Orthorhombic Cs2AuAs from first principles

This crystal was modelled from Cs2AuBi (Cmcm; itself a constructed crystal) by replacing Bi by As.

VASP relaxed the cell in HSE06, with PBE PAW potentials (As, Cs_sv, Au), a 450 eV cutoff, Gaussian smearing of 0.02 eV, 25% exact exchange screened at 0.2 1/Å, and energies, forces and stresses corrected to twice the k-points along each axis by r2SCAN's change. That geometry also served for MS2 (GPAW). A copy was also relaxed with r2SCAN (VASP) and the machine-learned potential SevenNet-0.

Computing times, on virtual CPUs of a shared AMD EPYC server
Method | k-points | One run
HSE06 (VASP) | 2×2×2 | not given
r2SCAN (VASP) | 4×4×4 | not given
MS2 (GPAW) | 4×4×4 | 8.7 min on 4 CPUs
DD-RSH-CAM (VASP) | 2×2×2 | not given
SevenNet-0 | n/a | under 1 s on 1 CPU
One run is the wall time to compute the 8-atom cell from scratch, at fixed geometry with those k-points, plus any analysis of its bands, orbitals and charges, which differs between methods. One run of DD-RSH-CAM (VASP) leaves out the run for its permittivity. Semilocal runs correct the energies, forces and stresses of HSE06 (VASP) for a coarse k-mesh, and a single run's time leaves them out.

The HSE06 k-mesh is coarse, which can put its gap about 0.1 eV off. A review of the runs doubts the band gap from MS2 (GPAW), as the result may owe much to the strain of another method's geometry.

The crystal is orthorhombic (Cmcm). Its primitive cell in fractional coordinates:
a, b, c = 6.843, 6.843, 6.881 Å; α, β, γ = 90°, 90°, 70.28°
Cs 0.8251 0.5145 0.25
Cs 0.1749 0.4855 0.75
Cs 0.5145 0.8251 0.75
Cs 0.4855 0.1749 0.25
Au 0 0 0
Au 0 0 0.5
As 0.2306 0.7694 0.25
As 0.7694 0.2306 0.75

Property | Method and value
Band gap (eV) | HSE06 gives 1.52, r2SCAN gives 1.08, MS2 gives 1.08
Formation energy (eV/atom) | HSE06 gives −0.537, r2SCAN gives −0.626, SevenNet-0 gives −0.527
Volume per atom (Å³) | HSE06 gives 37.91, r2SCAN gives 37.08, SevenNet-0 gives 39.14
Bulk modulus (GPa) | HSE06 gives 17, r2SCAN gives 18, SevenNet-0 gives 12
Harmonic-mean electron mass (m_e) | r2SCAN gives 0.422, MS2 gives 0.454
Harmonic-mean hole mass (m_e) | r2SCAN gives 0.98, MS2 gives 1.05

In HSE06 the gap is indirect; the valence edge is mainly As p and Au d; the conduction edge is mainly Cs d and Au p.

At 0 K, PBEsol in the program GPAW finds no imaginary vibration at the zone centre.